Relaxed structures from a DFT study of Ru(cyclo[CH2CHCHCHCHCH])(CO)3 adsorbed on Ru(10-15)

They can include metastable forms and reference structures, such as a clean host or a free molecule. Learned potentials proposed many of the starting structures, and made any amorphous part.

A slab (C9H7O3Ru101), relaxed in rev-vdW-DF2 with the first 50 atoms held:
120
Lattice="14.2115 0 0 -6.4626 11.9131 0 0 0 25" pbc="T T F"
Ru 7.378 0.919 6
Ru 6.086 3.301 6
Ru 4.793 5.684 6
Ru 3.501 8.067 6
Ru 2.208 10.449 6
Ru 0.273 0.148 6.134
Ru -1.02 2.53 6.134
Ru -2.312 4.913 6.134
Ru -3.605 7.296 6.134
Ru -4.897 9.678 6.134
Ru 4.793 1.058 6.803
Ru 3.501 3.441 6.803
Ru 2.208 5.824 6.803
Ru 0.916 8.206 6.803
Ru -0.377 10.589 6.803
Ru 11.899 0.287 6.937
Ru 10.607 2.67 6.937
Ru 9.314 5.053 6.937
Ru 8.022 7.435 6.937
Ru 6.729 9.818 6.937
Ru 2.208 1.198 7.607
Ru 0.916 3.581 7.607
Ru -0.377 5.963 7.607
Ru -1.669 8.346 7.607
Ru -2.962 10.729 7.607
Ru 9.314 0.427 7.741
Ru 8.022 2.81 7.741
Ru 6.729 5.192 7.741
Ru 5.437 7.575 7.741
Ru 4.144 9.957 7.741
Ru -0.377 1.338 8.411
Ru -1.669 3.72 8.411
Ru -2.962 6.103 8.411
Ru -4.254 8.485 8.411
Ru -5.547 10.868 8.411
Ru 6.729 0.567 8.544
Ru 5.437 2.949 8.544
Ru 4.144 5.332 8.544
Ru 2.852 7.714 8.544
Ru 1.559 10.097 8.544
Ru 11.25 1.477 9.214
Ru 9.957 3.86 9.214
Ru 8.665 6.242 9.214
Ru 7.372 8.625 9.214
Ru 6.08 11.008 9.214
Ru 4.144 0.706 9.348
Ru 2.852 3.089 9.348
Ru 1.559 5.471 9.348
Ru 0.267 7.854 9.348
Ru -1.026 10.237 9.348
Ru 8.663 1.617 10.018
Ru 7.371 3.998 10.01
Ru 6.087 6.389 10.025
Ru 4.798 8.766 10.009
Ru 3.501 11.149 10.009
Ru 1.568 0.852 10.121
Ru 0.279 3.227 10.111
Ru -1.015 5.616 10.12
Ru -2.312 8 10.119
Ru -3.61 10.374 10.116
Ru 6.069 1.75 10.776
Ru 4.783 4.144 10.792
Ru 3.488 6.536 10.798
Ru 2.205 8.909 10.793
Ru 0.907 11.29 10.806
Ru 11.897 3.358 10.949
Ru 10.581 5.753 10.925
Ru 9.291 8.12 10.933
Ru 8.002 10.511 10.937
Ru 13.17 0.988 10.954
Ru 3.479 1.888 11.639
Ru 2.183 4.267 11.646
Ru -0.41 9.043 11.633
Ru -1.722 11.396 11.62
Ru 10.594 1.104 11.698
Ru 9.316 3.479 11.707
Ru 0.892 6.648 11.653
Ru 6.721 8.281 11.724
Ru 5.41 10.645 11.743
Ru 8.024 5.887 11.755
Ru 0.85 2.012 12.349
Ru -0.366 4.395 12.33
Ru -1.67 6.823 12.337
Ru -3.01 9.158 12.344
Ru -4.299 11.542 12.332
Ru 7.985 1.241 12.544
Ru 6.709 3.635 12.531
Ru 5.361 6.035 12.504
Ru 4.08 8.412 12.473
Ru 2.832 10.751 12.458
Ru 12.597 2.208 13.147
Ru 11.362 4.614 13.119
Ru 8.701 9.358 13.099
Ru 7.421 11.703 13.099
Ru 4.122 3.805 13.229
Ru 2.86 6.21 13.236
Ru 10.03 6.959 13.168
Ru 1.598 8.569 13.222
Ru 5.381 1.417 13.259
Ru 0.284 10.969 13.273
C 6.983 5.072 13.971
Ru 8.839 4.24 14.098
C 10.69 3.315 14.439
O 6.228 5.815 14.6
H 9.497 0.927 14.789
C 8.432 1.18 14.761
C 9.481 6.183 14.874
O 11.269 2.393 15.002
C 7.548 0.039 15.06
C 6.138 0.298 15.223
C 5.7 1.685 15.338
C 8.116 2.522 15.305
H 1.539 11.08 15.551
H -0.977 11.414 15.6
H 4.693 1.807 15.765
C 6.726 2.64 15.918
H 6.347 3.671 15.923
H 8.884 2.825 16.046
O 9.29 6.136 16.044
H 6.839 2.374 16.993

A slab (C9H7O3Ru101), relaxed in rev-vdW-DF2 with the first 50 atoms held:
120
Lattice="14.2115 0 0 -6.4626 11.9131 0 0 0 25" pbc="T T F"
Ru 7.378 0.919 6
Ru 6.086 3.301 6
Ru 4.793 5.684 6
Ru 3.501 8.067 6
Ru 2.208 10.449 6
Ru 0.273 0.148 6.134
Ru -1.02 2.53 6.134
Ru -2.312 4.913 6.134
Ru -3.605 7.296 6.134
Ru -4.897 9.678 6.134
Ru 4.793 1.058 6.803
Ru 3.501 3.441 6.803
Ru 2.208 5.824 6.803
Ru 0.916 8.206 6.803
Ru -0.377 10.589 6.803
Ru 11.899 0.287 6.937
Ru 10.607 2.67 6.937
Ru 9.314 5.053 6.937
Ru 8.022 7.435 6.937
Ru 6.729 9.818 6.937
Ru 2.208 1.198 7.607
Ru 0.916 3.581 7.607
Ru -0.377 5.963 7.607
Ru -1.669 8.346 7.607
Ru -2.962 10.729 7.607
Ru 9.314 0.427 7.741
Ru 8.022 2.81 7.741
Ru 6.729 5.192 7.741
Ru 5.437 7.575 7.741
Ru 4.144 9.957 7.741
Ru -0.377 1.338 8.411
Ru -1.669 3.72 8.411
Ru -2.962 6.103 8.411
Ru -4.254 8.485 8.411
Ru -5.547 10.868 8.411
Ru 6.729 0.567 8.544
Ru 5.437 2.949 8.544
Ru 4.144 5.332 8.544
Ru 2.852 7.714 8.544
Ru 1.559 10.097 8.544
Ru 11.25 1.477 9.214
Ru 9.957 3.86 9.214
Ru 8.665 6.242 9.214
Ru 7.372 8.625 9.214
Ru 6.08 11.008 9.214
Ru 4.144 0.706 9.348
Ru 2.852 3.089 9.348
Ru 1.559 5.471 9.348
Ru 0.267 7.854 9.348
Ru -1.026 10.237 9.348
Ru 8.668 1.624 10.015
Ru 7.369 3.997 10.022
Ru 6.086 6.382 10.015
Ru 4.787 8.765 10.004
Ru 3.508 11.153 10.02
Ru 1.573 0.853 10.111
Ru 0.277 3.229 10.111
Ru -1.019 5.62 10.133
Ru -2.311 8.002 10.118
Ru -3.603 10.38 10.114
Ru 6.074 1.761 10.812
Ru 4.785 4.137 10.813
Ru 3.478 6.523 10.798
Ru 2.2 8.91 10.797
Ru 0.905 11.283 10.797
Ru 13.176 0.972 10.948
Ru 11.898 3.36 10.939
Ru 10.589 5.755 10.922
Ru 7.998 10.505 10.936
Ru 9.29 8.117 10.951
Ru 3.479 1.881 11.642
Ru 2.186 4.255 11.642
Ru 0.891 6.641 11.64
Ru -0.41 9.026 11.643
Ru -1.702 11.415 11.645
Ru 6.71 8.297 11.701
Ru 5.417 10.628 11.744
Ru 10.565 1.076 11.75
Ru 9.333 3.467 11.777
Ru 7.972 5.889 11.814
Ru 0.868 2.009 12.335
Ru -0.344 4.364 12.316
Ru -1.679 6.846 12.332
Ru -2.995 9.212 12.317
Ru -4.307 11.546 12.328
Ru 7.936 1.196 12.477
Ru 6.658 3.573 12.54
Ru 5.332 6.038 12.511
Ru 4.066 8.401 12.47
Ru 2.79 10.75 12.473
Ru 12.642 2.189 13.105
Ru 9.992 6.957 13.145
Ru 8.722 9.383 13.093
Ru 7.426 11.702 13.093
Ru 5.447 1.387 13.248
Ru 4.142 3.785 13.246
Ru 11.36 4.581 13.173
Ru 2.846 6.188 13.241
Ru 1.589 8.566 13.234
Ru 0.297 10.928 13.234
C 10.218 3.006 13.648
C 7.28 5.902 13.801
O 10.625 1.864 14.065
Ru 8.732 4.571 14.115
O 6.391 6.476 14.431
H -1.275 6.649 14.646
C -2.232 6.131 14.854
C -3.397 6.967 15.123
C 7.645 3.418 15.151
C -2.183 4.763 15.268
H -1.184 4.322 15.353
H -3.23 8.011 15.404
C 9.626 6.296 15.623
H 8.777 6.921 15.91
O 7.087 2.798 15.964
C 9.663 4.945 16.091
H 10.927 3.197 16.276
C 11.015 4.295 16.288
H 8.925 4.701 16.86
H 11.386 4.561 17.301

A slab (C9H7O3Ru101), relaxed in rev-vdW-DF2 with the first 50 atoms held:
120
Lattice="14.2115 0 0 -6.4626 11.9131 0 0 0 25" pbc="T T F"
Ru 7.378 0.919 6
Ru 6.086 3.301 6
Ru 4.793 5.684 6
Ru 3.501 8.067 6
Ru 2.208 10.449 6
Ru 0.273 0.148 6.134
Ru -1.02 2.53 6.134
Ru -2.312 4.913 6.134
Ru -3.605 7.296 6.134
Ru -4.897 9.678 6.134
Ru 4.793 1.058 6.803
Ru 3.501 3.441 6.803
Ru 2.208 5.824 6.803
Ru 0.916 8.206 6.803
Ru -0.377 10.589 6.803
Ru 11.899 0.287 6.937
Ru 10.607 2.67 6.937
Ru 9.314 5.053 6.937
Ru 8.022 7.435 6.937
Ru 6.729 9.818 6.937
Ru 2.208 1.198 7.607
Ru 0.916 3.581 7.607
Ru -0.377 5.963 7.607
Ru -1.669 8.346 7.607
Ru -2.962 10.729 7.607
Ru 9.314 0.427 7.741
Ru 8.022 2.81 7.741
Ru 6.729 5.192 7.741
Ru 5.437 7.575 7.741
Ru 4.144 9.957 7.741
Ru -0.377 1.338 8.411
Ru -1.669 3.72 8.411
Ru -2.962 6.103 8.411
Ru -4.254 8.485 8.411
Ru -5.547 10.868 8.411
Ru 6.729 0.567 8.544
Ru 5.437 2.949 8.544
Ru 4.144 5.332 8.544
Ru 2.852 7.714 8.544
Ru 1.559 10.097 8.544
Ru 11.25 1.477 9.214
Ru 9.957 3.86 9.214
Ru 8.665 6.242 9.214
Ru 7.372 8.625 9.214
Ru 6.08 11.008 9.214
Ru 4.144 0.706 9.348
Ru 2.852 3.089 9.348
Ru 1.559 5.471 9.348
Ru 0.267 7.854 9.348
Ru -1.026 10.237 9.348
Ru 8.67 1.615 10.012
Ru 7.386 4.012 10.025
Ru 6.089 6.383 10.007
Ru 4.789 8.773 10.018
Ru 3.486 11.149 9.985
Ru 1.56 0.839 10.112
Ru 0.282 3.228 10.128
Ru -1.015 5.611 10.121
Ru -2.307 7.999 10.123
Ru -3.604 10.379 10.12
Ru 6.076 1.759 10.796
Ru 4.788 4.138 10.797
Ru 3.493 6.521 10.794
Ru 2.2 8.897 10.8
Ru 0.9 11.282 10.795
Ru 13.178 0.984 10.944
Ru 11.886 3.362 10.947
Ru 9.294 8.12 10.933
Ru 7.995 10.51 10.948
Ru 10.59 5.745 10.951
Ru 3.465 1.882 11.646
Ru 2.176 4.281 11.644
Ru -0.4 9.035 11.643
Ru 7.989 5.897 11.739
Ru 0.883 6.66 11.664
Ru 6.698 8.265 11.723
Ru 5.417 10.64 11.726
Ru -1.706 11.408 11.652
Ru 10.567 1.126 11.787
Ru 9.246 3.51 11.767
Ru 0.959 2.048 12.312
Ru -0.409 4.404 12.346
Ru -1.714 6.784 12.345
Ru -3.014 9.154 12.336
Ru -4.262 11.549 12.314
Ru 7.91 1.224 12.476
Ru 6.646 3.625 12.476
Ru 5.383 6.008 12.473
Ru 4.117 8.353 12.466
Ru 2.796 10.786 12.52
Ru 12.594 2.168 13.147
Ru 11.34 4.625 13.101
Ru 9.995 6.99 13.087
Ru 8.696 9.333 13.11
Ru 5.448 1.433 13.235
Ru 4.174 3.815 13.235
Ru 2.9 6.173 13.232
Ru 0.231 10.974 13.233
Ru 7.426 11.739 13.208
Ru 1.596 8.55 13.275
C 10.653 2.149 13.585
O 9.935 3.168 13.957
Ru 10.88 0.123 14.365
C 3.288 10.333 14.384
C 7.799 10.377 14.978
H 6 9.173 15.075
O 2.831 9.465 15.118
H 8.622 9.595 15.104
H 1.626 0.015 15.195
C -5.909 11.719 15.156
C -0.403 0.85 15.34
H -0.033 1.871 15.471
C 9.656 0.744 15.609
C 6.511 9.95 15.667
C 12.5 0.536 15.899
C 5.583 11.104 15.996
O 8.898 1.117 16.402
H 12.064 1.308 16.536
H 6.777 9.464 16.629
H 4.869 10.876 16.792
